Relaxed structures: Fm-3m NiSi2(110) on Pn-3m Ag2O(110)

3 cells of NiSi2(110) on 2 of Ag2O(110), with [1-1-2] along [1-10]; the film is strained by +1.6% and +1.6% in the plane and −0.9% along its normal. The learned potential PET-MAD placed the film on the substrate, for up to three pairs of terminations. DFT then relaxed up to 6 Å on each side of the interface, with the rest of the substrate held and the rest of the film rigid, and the same atoms of each slab alone.

The interface (56 Ag, 21 Ni, 28 O and 42 Si atoms), relaxed in r2SCAN+rVV10:
147
Lattice="0 6.6872 0 -9.4571 0 0 0 0 48" pbc="T T F"
Ag -7.308 0.013 6.877
Ag -2.579 0.013 6.877
O -9.364 0.017 7.546
O -4.635 0.017 7.546
O -6.927 3.36 7.633
O -2.198 3.36 7.633
Ag -5.609 1.828 7.823
Ag -0.881 1.828 7.823
Ag -5.596 4.883 7.811
Ag -0.867 4.883 7.811
Ag -8.107 3.36 9.293
Ag -3.379 3.36 9.293
Ag -8.45 0.007 9.457
Ag -3.721 0.007 9.457
O -9.372 3.356 10.94
O -4.643 3.356 10.94
O -7.077 0.013 11.024
O -2.348 0.013 11.024
Ag -5.864 1.687 10.995
Ag -1.135 1.687 10.995
Ag -5.866 5.024 11.001
Ag -1.137 5.024 11.001
Ag -8.275 0 12.676
Ag -3.546 0 12.676
Ag -8.275 3.344 12.676
Ag -3.546 3.344 12.676
O -4.729 0 14.348
O 0 0 14.348
Ag -5.911 1.672 14.348
Ag -1.182 1.672 14.348
O -7.093 3.344 14.348
O -2.364 3.344 14.348
Ag -5.911 5.015 14.348
Ag -1.182 5.015 14.348
Ag -8.275 0 16.02
Ag -3.546 0 16.02
Ag -8.275 3.344 16.02
Ag -3.546 3.344 16.02
O -7.093 0 17.692
O -2.364 0 17.692
Ag -5.911 1.672 17.692
Ag -1.182 1.672 17.692
O -4.729 3.344 17.692
O 0 3.344 17.692
Ag -5.911 5.015 17.692
Ag -1.182 5.015 17.692
Ag -8.275 0 19.363
Ag -3.546 0 19.363
Ag -8.275 3.344 19.363
Ag -3.546 3.344 19.363
O -4.729 0 21.035
O 0 0 21.035
Ag -5.911 1.672 21.035
Ag -1.182 1.672 21.035
O -7.093 3.344 21.035
O -2.364 3.344 21.035
Ag -5.911 5.015 21.035
Ag -1.182 5.015 21.035
Ag -8.275 0 22.707
Ag -3.546 0 22.707
Ag -8.275 3.344 22.707
Ag -3.546 3.344 22.707
Ag -5.861 4.855 24.212
O -6.941 6.666 24.247
Ag -0.982 1.559 24.304
Ag -1.207 4.759 24.347
O -2.239 6.598 24.278
Ag -5.752 1.653 24.464
O -9.232 3.234 24.518
O -4.479 3.284 24.551
Ag -8.488 6.261 25.56
Ag -3.79 6.28 25.635
Ag -2.961 2.657 25.995
Ag -8.1 2.335 26.197
O -5.267 5.445 26.831
O -0.383 5.51 26.911
Ag -5.697 3.243 27.004
Ag -1.568 0.631 27.362
Ag -6.257 0.622 27.554
Ag -0.935 3.435 27.629
Ag -7.824 4.868 27.787
Ag -3.463 4.993 28.102
O -4.144 2.57 28.769
O -8.797 0.857 28.973
Si -2.666 2.021 29.148
Ni -5.725 2.062 29.803
Si -6.492 4.309 29.826
Si -4.883 6.473 29.834
Si -8.014 2.037 29.913
Si -1.686 4.29 29.884
Ni -2.457 6.539 29.934
Ni -8.835 4.225 30.038
Si -0.134 6.418 29.962
Si -6.422 0.915 31.662
Si -1.701 0.923 31.735
Si -4.885 3.109 31.697
Si -3.299 5.365 31.713
Ni -2.52 3.127 31.752
Si -0.172 3.067 31.767
Si -7.987 5.376 31.771
Ni -5.65 5.368 31.789
Ni -8.784 0.885 31.877
Ni -5.67 2.005 33.639
Si -3.32 2 33.591
Ni -8.815 4.223 33.645
Si -6.451 4.222 33.605
Si -1.726 4.245 33.606
Si -4.846 6.482 33.625
Ni -2.499 6.465 33.646
Si -8.003 2.024 33.667
Si -0.161 6.44 33.654
Ni -8.822 0.893 35.503
Si -6.468 0.879 35.504
Si -1.719 0.906 35.504
Si -4.872 3.135 35.504
Ni -2.517 3.122 35.503
Si -0.163 3.108 35.504
Si -3.315 5.337 35.504
Si -8.024 5.364 35.504
Ni -5.67 5.351 35.503
Si -8.014 2.035 37.362
Ni -5.669 2.008 37.374
Si -3.324 1.978 37.363
Ni -8.821 4.237 37.374
Si -6.476 4.207 37.363
Si -1.709 4.264 37.362
Si -0.172 6.436 37.363
Si -4.861 6.493 37.362
Ni -2.517 6.466 37.374
Ni -8.822 0.895 39.14
Ni -2.518 3.124 39.14
Ni -5.67 5.353 39.14
Si -6.474 0.871 39.295
Si -1.713 0.916 39.296
Si -4.866 3.145 39.296
Si -0.169 3.1 39.295
Si -3.321 5.329 39.295
Si -8.018 5.374 39.296
Ni -5.671 2.008 41.054
Ni -8.824 4.237 41.054
Ni -2.519 6.466 41.054
Si -8.075 1.946 41.169
Si -3.264 2.065 41.166
Si -1.77 4.175 41.169
Si -6.416 4.294 41.166
Si -4.923 6.404 41.169
Si -0.112 6.523 41.166

The strained slab of Fm-3m NiSi2(110) alone (21 Ni and 42 Si atoms), relaxed in r2SCAN+rVV10:
63
Lattice="0 6.6872 0 -9.4571 0 0 0 0 25.6" pbc="T T F"
Si -8.079 1.914 7.139
Si -3.241 2.018 7.138
Si -1.774 4.143 7.138
Si -6.393 4.247 7.138
Si -4.926 6.372 7.138
Si -0.088 6.476 7.138
Ni -5.66 1.966 7.234
Ni -8.812 4.195 7.234
Ni -2.507 6.424 7.234
Si -6.454 0.833 8.995
Si -1.712 0.87 8.994
Si -4.864 3.099 8.994
Si -0.15 3.062 8.995
Si -8.017 5.328 8.994
Si -3.302 5.291 8.995
Ni -8.812 0.852 9.15
Ni -2.507 3.081 9.149
Ni -5.659 5.31 9.149
Si -3.311 1.949 10.937
Si -8.008 1.984 10.937
Ni -5.659 1.966 10.92
Ni -8.812 4.195 10.92
Si -6.463 4.178 10.937
Si -1.703 4.213 10.937
Si -4.855 6.442 10.937
Ni -2.507 6.424 10.92
Si -0.158 6.407 10.937
Si -6.458 0.839 12.803
Ni -8.812 0.853 12.803
Si -1.709 0.865 12.803
Si -4.862 3.095 12.803
Ni -2.507 3.082 12.803
Si -0.153 3.068 12.803
Si -8.014 5.324 12.803
Ni -5.66 5.311 12.803
Si -3.305 5.297 12.803
Si -3.314 1.938 14.663
Si -8.004 1.995 14.662
Ni -5.659 1.968 14.674
Ni -8.811 4.197 14.674
Si -6.466 4.167 14.663
Si -1.699 4.224 14.662
Ni -2.507 6.426 14.674
Si -0.162 6.396 14.663
Si -4.851 6.453 14.662
Ni -8.813 0.854 16.439
Ni -2.508 3.083 16.439
Ni -5.66 5.312 16.439
Si -6.464 0.831 16.595
Si -1.703 0.876 16.595
Si -4.856 3.105 16.595
Si -0.159 3.06 16.595
Si -8.008 5.334 16.595
Si -3.311 5.289 16.595
Ni -5.661 1.968 18.353
Ni -8.814 4.197 18.353
Ni -2.509 6.426 18.353
Si -8.065 1.905 18.468
Si -3.254 2.025 18.465
Si -1.76 4.135 18.468
Si -6.406 4.254 18.465
Si -4.913 6.364 18.468
Si -0.102 6.483 18.465
